Relaxed structures from a DFT study of interstitial Mo at the Frank partial of interstitial type in Si (Fd-3m)

They can include metastable forms and reference structures, such as a clean host or a free molecule. Learned potentials proposed many of the starting structures, and made any amorphous part.

The defect in the dipole's cell (MoSi624, charge +1, net moment 1 μB), relaxed in r2SCAN:
625
Lattice="20.0514 -20.3168 -0.0005 20.2121 20.3168 -0.0013 0 0 15.3992" pbc="T T T"
Si 25.358 -12.395 0.013
Si 25.379 -10.052 0.044
Si 18.661 -9.751 0.016
Si 14.128 -9.155 0.005
Si 20.913 -8.999 0.03
Si 14.147 -6.765 0.039
Si 32.268 -3.933 0
Si 25.518 -0.381 0.036
Si 23.316 5.944 0.046
Si 25.533 6.86 0.041
Si 18.803 9.018 0.031
Si 25.568 9.236 0.007
Si 21.047 9.779 0.01
Si 14.354 12.372 0.026
Si 27.664 -9.528 0.084
Si 27.671 -7.145 0.089
Si 20.95 -6.643 0.061
Si 29.944 -6.596 0.107
Si 16.383 -5.896 0.059
Si 23.238 -5.948 0.071
Si 29.951 -4.207 0.113
Si 23.309 -3.559 0.092
Si 16.398 -3.518 0.104
Si 11.808 -2.811 0.116
Si 25.627 -2.834 0.084
Si 18.678 -2.737 0.106
Si 21.025 2.76 0.099
Si 16.451 3.597 0.122
Si 23.291 3.565 0.083
Si 16.497 5.971 0.086
Si 9.778 6.551 0.122
Si 18.773 6.668 0.063
Si 12.046 7.118 0.108
Si 12.05 9.493 0.094
Si 14.332 10.032 0.054
Si 18.711 -0.365 0.17
Si 20.982 0.387 0.154
Si 14.165 2.884 0.153
Si 9.755 4.156 0.169
Si 28.855 -0.687 0.279
Si 14.178 0.465 0.267
Si 11.916 -0.298 0.421
Si 8.297 -1.333 1.478
Si 6.009 -1.132 1.607
Si 5.943 1.128 1.663
Si 33.749 1.134 1.722
Si 31.48 1.397 1.664
Si 22.092 18.357 1.749
Si 19.734 -19.144 1.774
Si 6.392 -4.755 1.846
Si 8.51 -3.627 1.842
Si 35.906 -1.971 1.794
Si 33.81 -1.131 1.769
Si 3.832 1.958 1.755
Si 37.796 1.98 1.77
Si 22.135 16.017 1.842
Si 19.945 19.163 1.779
Si 24.112 -16.06 1.876
Si 17.552 -15.995 1.858
Si 19.749 -15.202 1.868
Si 26.441 -13.254 1.938
Si 13.085 -13.194 1.879
Si 19.753 -12.871 1.903
Si 15.27 -12.223 1.897
Si 21.989 -12.144 1.918
Si 15.283 -9.866 1.927
Si 10.817 -9.564 1.896
Si 17.514 -9.012 1.944
Si 10.865 -7.186 1.889
Si 33.356 -4.771 1.922
Si 35.646 -4.267 1.888
Si 31.177 3.693 1.852
Si 6.357 4.738 1.898
Si 33.307 4.797 1.855
Si 26.714 6.087 1.949
Si 28.84 7.235 1.895
Si 22.194 9.046 1.939
Si 28.891 9.613 1.893
Si 24.415 9.921 1.93
Si 17.717 12.146 1.921
Si 24.431 12.273 1.893
Si 19.946 12.886 1.899
Si 26.618 13.237 1.871
Si 19.946 15.216 1.864
Si 28.746 -10.45 2.015
Si 22.017 -9.808 1.953
Si 24.293 -9.184 1.971
Si 31.021 -7.528 2.026
Si 24.323 -6.82 1.997
Si 17.538 -6.65 1.978
Si 26.603 -6.205 2.013
Si 12.989 -6.028 1.968
Si 19.805 -5.874 1.989
Si 26.652 -3.792 2.043
Si 12.978 -3.593 2.029
Si 19.847 -3.509 2.019
Si 22.147 -2.776 2.023
Si 15.241 -2.74 2.037
Si 22.195 -0.399 2.048
Si 17.596 2.794 2.047
Si 24.473 2.781 1.998
Si 19.881 3.532 2.024
Si 26.719 3.649 1.994
Si 19.915 5.896 1.99
Si 13.112 6.188 2.035
Si 22.172 6.685 1.972
Si 15.39 6.812 2.008
Si 8.694 7.488 2.03
Si 15.419 9.173 1.979
Si 17.69 9.812 1.953
Si 10.966 10.415 2.017
Si 13.272 13.224 1.953
Si 17.576 0.418 2.102
Si 24.489 0.387 2.056
Si 10.789 3.15 2.128
Si 13.07 3.785 2.069
Si 28.972 -3.356 2.187
Si 15.31 -0.346 2.163
Si 10.874 0.715 2.421
Si 29.012 -1.008 2.616
Si 8.821 -0.062 3.34
Si 30.96 0.017 3.472
Si 5.032 -1.919 3.555
Si 7.142 1.597 3.583
Si 20.737 -18.341 3.71
Si 32.623 -1.631 3.683
Si 2.877 -1.151 3.666
Si 36.869 -1.149 3.723
Si 2.828 1.16 3.681
Si 36.833 1.165 3.708
Si 34.688 1.943 3.661
Si 18.951 18.351 3.715
Si 20.822 -15.999 3.79
Si 23.041 -15.264 3.804
Si 16.46 -15.224 3.788
Si 23.075 -12.951 3.841
Si 16.432 -12.903 3.82
Si 18.646 -12.097 3.832
Si 11.963 -10.227 3.822
Si 9.716 -6.533 3.804
Si 5.185 -4.206 3.76
Si 9.734 -4.144 3.788
Si 32.281 -3.917 3.848
Si 7.439 3.881 3.819
Si 29.961 4.174 3.804
Si 34.502 4.235 3.781
Si 29.987 6.567 3.811
Si 32.125 7.724 3.807
Si 25.582 9.199 3.846
Si 27.744 10.262 3.82
Si 21.055 12.119 3.826
Si 27.792 12.626 3.798
Si 16.628 12.944 3.846
Si 23.261 12.941 3.809
Si 16.664 15.256 3.813
Si 23.228 15.259 3.773
Si 18.873 16.009 3.787
Si 25.356 -12.397 3.864
Si 25.376 -10.055 3.895
Si 18.656 -9.756 3.866
Si 27.661 -9.531 3.935
Si 14.125 -9.161 3.856
Si 20.906 -9.008 3.881
Si 27.668 -7.148 3.945
Si 14.147 -6.769 3.889
Si 20.937 -6.657 3.913
Si 23.218 -5.972 3.926
Si 16.385 -5.898 3.907
Si 21.046 2.752 3.943
Si 27.909 2.815 3.916
Si 23.321 3.541 3.93
Si 23.331 5.923 3.892
Si 16.496 5.969 3.934
Si 18.772 6.668 3.91
Si 25.563 6.804 3.879
Si 18.801 9.018 3.879
Si 12.049 9.496 3.938
Si 21.044 9.78 3.858
Si 14.331 10.032 3.902
Si 14.354 12.372 3.876
Si 29.955 -6.651 3.997
Si 23.267 -3.594 3.956
Si 16.403 -3.518 3.951
Si 25.556 -2.893 3.977
Si 11.808 -2.813 3.964
Si 18.687 -2.738 3.95
Si 25.554 -0.469 4.044
Si 18.744 -0.367 4.002
Si 21.034 0.379 3.98
Si 14.165 2.881 4
Si 16.45 3.595 3.968
Si 9.753 4.157 4.018
Si 9.776 6.552 3.97
Si 12.044 7.12 3.954
Si 29.987 -4.286 4.08
Si 14.175 0.463 4.112
Si 27.814 0.27 4.249
Si 11.914 -0.299 4.269
Si 8.298 -1.333 5.326
Si 31.401 1.324 5.443
Si 6.011 -1.131 5.456
Si 5.939 1.129 5.514
Si 33.686 1.129 5.545
Si 19.737 -19.144 5.645
Si 35.882 -1.967 5.65
Si 33.781 -1.132 5.614
Si 3.827 1.957 5.607
Si 22.089 18.36 5.605
Si 19.942 19.163 5.64
Si 24.111 -16.062 5.726
Si 17.55 -15.994 5.711
Si 19.747 -15.203 5.72
Si 13.079 -13.21 5.732
Si 15.263 -12.232 5.748
Si 10.816 -9.571 5.745
Si 10.865 -7.191 5.738
Si 6.39 -4.755 5.693
Si 35.651 -4.267 5.739
Si 8.509 -3.627 5.69
Si 37.802 1.98 5.651
Si 31.18 3.636 5.709
Si 6.356 4.736 5.747
Si 33.296 4.777 5.715
Si 28.84 7.215 5.745
Si 28.892 9.597 5.742
Si 24.432 12.269 5.73
Si 19.944 12.887 5.747
Si 26.618 13.237 5.715
Si 19.947 15.217 5.714
Si 22.134 16.022 5.691
Si 26.439 -13.257 5.788
Si 19.752 -12.872 5.755
Si 21.988 -12.146 5.77
Si 15.278 -9.874 5.778
Si 22.014 -9.811 5.804
Si 24.291 -9.187 5.823
Si 17.508 -9.018 5.794
Si 17.531 -6.656 5.829
Si 12.989 -6.031 5.817
Si 19.795 -5.882 5.841
Si 33.364 -4.768 5.766
Si 19.915 5.894 5.832
Si 26.724 6.043 5.801
Si 22.173 6.681 5.809
Si 22.195 9.043 5.781
Si 15.418 9.171 5.826
Si 17.688 9.811 5.801
Si 24.417 9.914 5.758
Si 17.716 12.145 5.771
Si 13.273 13.224 5.802
Si 28.745 -10.455 5.866
Si 31.031 -7.568 5.896
Si 24.318 -6.824 5.851
Si 26.601 -6.214 5.873
Si 26.638 -3.805 5.904
Si 12.979 -3.595 5.877
Si 19.831 -3.519 5.875
Si 22.122 -2.789 5.885
Si 15.242 -2.741 5.883
Si 22.15 -0.412 5.925
Si 17.584 0.417 5.932
Si 17.597 2.792 5.89
Si 24.474 2.751 5.86
Si 19.881 3.53 5.861
Si 26.739 3.586 5.854
Si 13.069 3.784 5.915
Si 13.111 6.186 5.88
Si 15.389 6.811 5.855
Si 8.693 7.484 5.88
Si 10.972 10.387 5.876
Si 28.921 -3.193 5.991
Si 15.315 -0.347 6.002
Si 24.422 0.353 5.956
Si 10.788 3.149 5.975
Si 10.873 0.715 6.268
Si 28.805 -0.75 6.372
Si 8.823 -0.062 7.187
Si 30.846 0.027 7.289
Si 5.037 -1.918 7.404
Si 7.145 1.597 7.43
Si 32.539 -1.622 7.501
Si 2.882 -1.152 7.519
Si 2.832 1.159 7.539
Si 34.609 1.922 7.506
Si 20.742 -18.341 7.573
Si 20.824 -16 7.641
Si 16.453 -15.233 7.642
Si 5.186 -4.206 7.609
Si 9.735 -4.143 7.635
Si 36.851 -1.149 7.575
Si 36.776 1.163 7.563
Si 34.493 4.22 7.637
Si 27.791 12.629 7.642
Si 23.26 12.943 7.647
Si 23.228 15.26 7.617
Si 18.874 16.008 7.638
Si 18.938 18.351 7.572
Si 23.042 -15.264 7.654
Si 23.076 -12.951 7.692
Si 16.425 -12.91 7.671
Si 25.356 -12.398 7.715
Si 18.64 -12.102 7.683
Si 11.961 -10.231 7.672
Si 25.376 -10.056 7.746
Si 18.652 -9.761 7.717
Si 14.123 -9.165 7.706
Si 20.902 -9.013 7.732
Si 14.144 -6.772 7.739
Si 9.716 -6.532 7.65
Si 32.275 -3.916 7.682
Si 7.44 3.879 7.668
Si 29.951 4.15 7.654
Si 23.32 5.93 7.734
Si 29.99 6.552 7.661
Si 25.547 6.824 7.697
Si 32.122 7.719 7.657
Si 18.8 9.018 7.726
Si 25.575 9.213 7.679
Si 21.043 9.78 7.701
Si 27.742 10.266 7.66
Si 21.055 12.119 7.672
Si 14.358 12.369 7.723
Si 16.63 12.942 7.697
Si 16.667 15.255 7.663
Si 27.662 -9.536 7.787
Si 27.665 -7.155 7.797
Si 20.931 -6.662 7.764
Si 29.94 -6.617 7.811
Si 23.211 -5.977 7.779
Si 16.38 -5.901 7.758
Si 23.256 -3.601 7.812
Si 16.393 -3.522 7.802
Si 25.545 -2.899 7.84
Si 11.809 -2.812 7.811
Si 18.672 -2.741 7.803
Si 20.978 0.381 7.829
Si 21.026 2.754 7.788
Si 27.881 2.805 7.829
Si 14.164 2.882 7.847
Si 23.297 3.549 7.764
Si 16.448 3.595 7.812
Si 16.495 5.969 7.78
Si 9.778 6.548 7.82
Si 18.769 6.668 7.753
Si 12.048 7.107 7.806
Si 12.055 9.477 7.791
Si 14.333 10.029 7.751
Si 29.969 -4.229 7.854
Si 25.508 -0.476 7.938
Si 18.708 -0.369 7.852
Si 9.754 4.154 7.867
Si 14.176 0.464 7.954
Si 11.915 -0.299 8.113
Si 27.755 0.248 8.295
Si 8.302 -1.332 9.175
Si 6.015 -1.133 9.306
Si 31.289 1.293 9.306
Si 33.72 -1.141 9.435
Si 5.95 1.127 9.364
Si 33.596 1.119 9.408
Si 19.716 -19.146 9.494
Si 6.392 -4.753 9.54
Si 8.512 -3.626 9.538
Si 35.84 -1.963 9.492
Si 3.841 1.958 9.457
Si 37.771 1.975 9.497
Si 22.136 16.015 9.543
Si 22.092 18.355 9.454
Si 19.945 19.162 9.486
Si 24.113 -16.06 9.576
Si 17.552 -15.998 9.56
Si 19.748 -15.205 9.57
Si 26.441 -13.257 9.638
Si 13.073 -13.216 9.582
Si 19.751 -12.874 9.604
Si 15.259 -12.236 9.599
Si 21.987 -12.146 9.62
Si 15.276 -9.876 9.628
Si 10.815 -9.564 9.592
Si 17.506 -9.02 9.645
Si 10.863 -7.186 9.586
Si 33.361 -4.774 9.604
Si 35.645 -4.268 9.583
Si 31.156 3.626 9.571
Si 6.358 4.736 9.598
Si 33.286 4.768 9.568
Si 26.69 6.122 9.631
Si 28.836 7.234 9.582
Si 22.189 9.051 9.626
Si 28.89 9.613 9.585
Si 24.407 9.934 9.59
Si 17.718 12.144 9.623
Si 24.428 12.282 9.571
Si 19.947 12.884 9.598
Si 13.271 13.219 9.643
Si 26.618 13.241 9.56
Si 19.946 15.215 9.566
Si 28.746 -10.459 9.715
Si 22.014 -9.811 9.654
Si 24.291 -9.188 9.673
Si 31.026 -7.559 9.712
Si 24.32 -6.823 9.701
Si 17.528 -6.658 9.68
Si 26.603 -6.215 9.725
Si 12.987 -6.029 9.666
Si 19.791 -5.883 9.692
Si 12.975 -3.594 9.727
Si 19.822 -3.52 9.726
Si 22.11 -2.785 9.734
Si 15.237 -2.741 9.735
Si 17.586 2.794 9.739
Si 24.43 2.783 9.701
Si 19.867 3.536 9.708
Si 26.664 3.702 9.658
Si 19.907 5.899 9.679
Si 13.114 6.184 9.735
Si 22.161 6.691 9.65
Si 15.392 6.811 9.706
Si 8.695 7.482 9.73
Si 15.42 9.172 9.678
Si 17.691 9.81 9.653
Si 10.97 10.392 9.709
Si 26.659 -3.803 9.751
Si 28.974 -3.266 9.824
Si 22.083 -0.407 9.768
Si 17.556 0.419 9.782
Si 24.324 0.383 9.78
Si 10.79 3.149 9.826
Si 13.072 3.783 9.767
Si 15.298 -0.347 9.852
Si 10.879 0.714 10.118
Si 28.796 -0.942 10.504
Si 8.828 -0.065 11.039
Si 30.876 -0.057 11.198
Si 5.04 -1.922 11.254
Si 7.152 1.596 11.282
Si 20.75 -18.341 11.407
Si 32.577 -1.679 11.385
Si 2.887 -1.154 11.365
Si 36.839 -1.15 11.409
Si 2.838 1.157 11.38
Si 36.746 1.162 11.413
Si 34.565 1.916 11.356
Si 18.93 18.352 11.409
Si 20.826 -16 11.489
Si 23.043 -15.264 11.504
Si 16.457 -15.234 11.488
Si 23.076 -12.951 11.541
Si 16.426 -12.91 11.52
Si 18.642 -12.1 11.532
Si 11.962 -10.215 11.52
Si 7.577 -7.678 11.491
Si 9.715 -6.527 11.5
Si 5.189 -4.21 11.459
Si 9.734 -4.139 11.486
Si 32.269 -3.964 11.533
Si 7.442 3.88 11.519
Si 29.945 4.22 11.5
Si 34.498 4.218 11.479
Si 29.988 6.605 11.509
Si 25.511 6.893 11.526
Si 32.127 7.739 11.505
Si 25.557 9.259 11.516
Si 27.739 10.28 11.505
Si 21.057 12.118 11.525
Si 16.626 12.945 11.546
Si 23.266 12.933 11.504
Si 16.658 15.26 11.514
Si 23.232 15.252 11.471
Si 18.868 16.009 11.488
Si 25.356 -12.401 11.564
Si 25.375 -10.059 11.596
Si 18.655 -9.758 11.566
Si 27.66 -9.544 11.636
Si 14.125 -9.159 11.555
Si 20.907 -9.006 11.581
Si 27.667 -7.166 11.643
Si 14.144 -6.768 11.589
Si 20.939 -6.653 11.613
Si 23.222 -5.959 11.627
Si 16.379 -5.899 11.608
Si 21.007 2.763 11.636
Si 27.784 3.079 11.63
Si 23.27 3.574 11.612
Si 16.497 5.97 11.633
Si 23.303 5.953 11.58
Si 18.772 6.667 11.608
Si 18.803 9.017 11.579
Si 12.05 9.494 11.639
Si 21.046 9.779 11.555
Si 14.333 10.032 11.601
Si 14.353 12.373 11.573
Si 29.95 -6.671 11.651
Si 29.972 -4.314 11.695
Si 23.275 -3.576 11.653
Si 16.391 -3.521 11.654
Si 25.572 -2.855 11.673
Si 11.808 -2.81 11.663
Si 18.669 -2.739 11.655
Si 18.677 -0.367 11.7
Si 25.428 -0.415 11.72
Si 20.929 0.39 11.671
Si 14.165 2.883 11.702
Si 16.449 3.596 11.667
Si 9.756 4.155 11.718
Si 9.779 6.55 11.671
Si 12.047 7.118 11.655
Si 14.178 0.465 11.813
Si 11.916 -0.298 11.969
Si 27.465 0.73 12.214
Si 8.303 -1.334 13.027
Si 6.015 -1.133 13.156
Mo 29.241 -0.593 13.225
Si 5.949 1.127 13.212
Si 31.236 1.304 13.195
Si 19.735 -19.147 13.325
Si 35.866 -1.958 13.342
Si 33.745 -1.148 13.304
Si 33.567 1.109 13.267
Si 3.839 1.957 13.303
Si 37.797 1.978 13.319
Si 22.092 18.353 13.297
Si 19.945 19.16 13.324
Si 24.114 -16.061 13.425
Si 17.556 -15.996 13.407
Si 19.751 -15.201 13.418
Si 13.074 -13.209 13.428
Si 15.261 -12.234 13.447
Si 10.818 -9.55 13.442
Si 10.864 -7.176 13.437
Si 6.393 -4.757 13.393
Si 35.638 -4.262 13.437
Si 8.511 -3.628 13.39
Si 31.158 3.651 13.402
Si 6.359 4.736 13.448
Si 33.295 4.772 13.405
Si 28.832 7.275 13.433
Si 28.89 9.641 13.435
Si 24.432 12.27 13.435
Si 19.947 12.884 13.448
Si 26.62 13.236 13.416
Si 19.946 15.215 13.414
Si 22.137 16.013 13.392
Si 26.441 -13.257 13.488
Si 19.755 -12.869 13.453
Si 21.991 -12.14 13.469
Si 15.278 -9.874 13.477
Si 22.021 -9.803 13.503
Si 24.299 -9.176 13.521
Si 17.508 -9.018 13.494
Si 24.336 -6.808 13.545
Si 17.53 -6.656 13.529
Si 12.989 -6.024 13.517
Si 19.794 -5.881 13.54
Si 33.353 -4.776 13.47
Si 24.414 2.816 13.541
Si 26.601 3.892 13.498
Si 19.911 5.898 13.537
Si 26.649 6.254 13.466
Si 22.166 6.69 13.515
Si 22.193 9.049 13.484
Si 15.419 9.173 13.528
Si 17.691 9.81 13.503
Si 24.416 9.919 13.465
Si 17.717 12.145 13.471
Si 13.271 13.219 13.502
Si 28.746 -10.456 13.566
Si 31.024 -7.551 13.581
Si 26.621 -6.191 13.561
Si 26.714 -3.771 13.566
Si 12.977 -3.591 13.579
Si 19.829 -3.518 13.575
Si 29.017 -3.143 13.564
Si 22.118 -2.778 13.578
Si 15.239 -2.738 13.587
Si 22.036 -0.401 13.596
Si 24.252 0.4 13.594
Si 17.59 2.795 13.596
Si 19.872 3.535 13.57
Si 13.072 3.786 13.619
Si 13.112 6.189 13.584
Si 15.392 6.812 13.557
Si 8.695 7.483 13.581
Si 10.97 10.399 13.571
Si 15.306 -0.345 13.712
Si 17.569 0.42 13.65
Si 10.79 3.15 13.677
Si 10.877 0.715 13.971
Si 27.466 0.867 14.685
Si 8.825 -0.064 14.891
Si 5.036 -1.922 15.102
Si 7.146 1.596 15.132
Si 2.881 -1.154 15.212
Si 31.007 0.053 15.176
Si 2.836 1.158 15.227
Si 36.791 1.166 15.231
Si 34.626 1.929 15.17
Si 20.749 -18.341 15.252
Si 20.826 -15.999 15.338
Si 16.46 -15.229 15.335
Si 7.578 -7.682 15.349
Si 5.188 -4.21 15.31
Si 9.735 -4.141 15.339
Si 32.624 -1.655 15.256
Si 36.863 -1.147 15.259
Si 29.97 4.248 15.332
Si 34.501 4.225 15.323
Si 23.231 15.253 15.322
Si 18.87 16.009 15.336
Si 18.947 18.351 15.256
Si 23.044 -15.262 15.353
Si 16.431 -12.905 15.367
Si 23.078 -12.949 15.39
Si 18.646 -12.094 15.381
Si 11.965 -10.21 15.369
Si 9.716 -6.529 15.355
Si 27.812 3.137 15.352
Si 7.441 3.88 15.369
Si 29.992 6.622 15.35
Si 32.132 7.747 15.354
Si 27.742 10.274 15.369
Si 21.057 12.118 15.376
Si 16.627 12.945 15.394
Si 23.266 12.934 15.359
Si 16.66 15.259 15.361
